Relaxed crystal structures

CrNbF6 (P-1), relaxed in r2SCAN+U:
{"group": "P-1", "cell": {"a": 5.176, "b": 5.394, "c": 5.563, "alpha": 65.01, "beta": 90.05, "gamma": 58.9}, "sites": [["Nb", "1a", 0, 0, 0], ["Cr", "1f", 0.5, 0, 0.5], ["F", "2i", 0.1251, 0.1208, 0.2572], ["F", "2i", 0.2588, 0.1116, 0.7583], ["F", "2i", 0.3562, 0.55, 0.2252]]}

CuCrF6 (P-31c), relaxed in r2SCAN+U:
{"group": "P-31c", "cell": {"a": 4.717, "c": 8.83}, "sites": [["Cu", "2b", 0, 0, 0], ["Cr", "2d", "2/3", "1/3", 0.25], ["F", "12i", 0.3381, 0.0115, 0.1263]]}
